Relaxed structures: In0.4375Ga0.5625As0.5625P0.4375/Al0.375Ga0.625As on GaAs(001)

Each layer is strained to the substrate's lattice, and an alloy is one quasirandom cell.

A superlattice of the two layers (Al9As38Ga30In9P10), relaxed in r2SCAN:
96
Lattice="7.9917 0 0 0 7.9917 0 0 0 34.5046" pbc="T T T"
Ga 4.019 4.022 0.678
In 7.961 3.991 0.703
Ga 4.005 7.957 0.749
Ga 7.971 7.961 0.771
As 2.104 4.086 2.142
P 2.009 7.897 2.062
P 5.968 7.977 2.136
As 5.879 3.991 2.239
In 2.062 1.936 3.575
Ga 5.928 1.915 3.557
Ga 2.007 6.054 3.553
Ga 5.984 6.059 3.569
P 0.006 6.026 4.822
As 7.883 1.978 4.964
As 3.992 6.031 5.043
As 4.104 1.967 5.185
In 7.95 4.09 6.445
Ga 4.038 4.042 6.519
In 0.006 7.908 6.508
Ga 3.988 7.948 6.566
P 2.09 7.966 7.932
As 2.072 4.005 7.951
As 5.903 7.874 8.048
As 5.921 4.123 8.082
In 2.02 1.93 9.517
In 5.984 1.978 9.559
In 2.05 6.045 9.562
Ga 5.943 6.03 9.611
P 7.894 6.104 10.934
P 0.015 1.861 11.049
P 4.095 6.018 11.092
As 3.99 1.986 11.22
In 7.964 4.016 12.362
Ga 7.953 7.939 12.446
Ga 4.035 4.093 12.479
Ga 4.028 7.904 12.548
P 1.968 7.855 13.776
As 2.063 4.128 13.869
P 6.019 7.967 13.898
As 5.94 4.011 13.981
In 2.008 1.932 15.232
Ga 5.987 1.93 15.284
Ga 1.948 6.062 15.322
Ga 6.042 6.056 15.338
P 0.002 6.019 16.712
As 3.993 6.04 16.711
As 4.076 1.968 16.789
As 7.912 1.984 16.769
Ga 4.01 4.027 18.119
Ga 7.979 4.06 18.092
Al 7.978 7.938 18.126
Ga 4.011 7.974 18.195
As 1.991 4.007 19.521
As 6.002 4.024 19.551
As 1.98 7.99 19.557
As 6.014 7.974 19.588
Al 1.988 2.009 20.959
Al 6.004 2.01 20.964
Ga 1.997 5.99 20.973
Ga 5.995 5.99 21.004
As 0.002 2.004 22.394
As 3.994 2.003 22.375
As 0.008 5.993 22.413
As 3.989 5.997 22.407
Al 0.002 0.007 23.822
Al 3.993 0.012 23.819
Al 0.002 3.994 23.818
Ga 3.994 3.994 23.816
As 1.999 0.003 25.241
As 5.992 0.002 25.238
As 1.996 3.995 25.234
As 5.995 3.996 25.232
Ga 1.998 2.006 26.661
Ga 5.993 2.005 26.662
Ga 1.998 5.988 26.66
Ga 5.993 5.988 26.66
As 0.002 2.002 28.083
As 3.993 2.011 28.075
As 0 5.99 28.085
As 3.994 5.981 28.077
Al 0.003 0.001 29.495
Ga 3.992 0 29.464
Ga 0.001 3.994 29.514
Ga 3.993 3.996 29.519
As 2.014 0.009 30.897
As 5.976 0.017 30.88
As 5.994 3.984 30.946
As 1.996 3.989 30.957
Ga 2.011 6.022 32.339
Ga 5.981 6.026 32.304
Al 2.018 1.968 32.367
Al 5.971 1.966 32.36
As 7.987 1.868 33.734
As 7.972 6.091 33.706
As 3.997 1.977 33.82
As 4.017 6.009 33.76
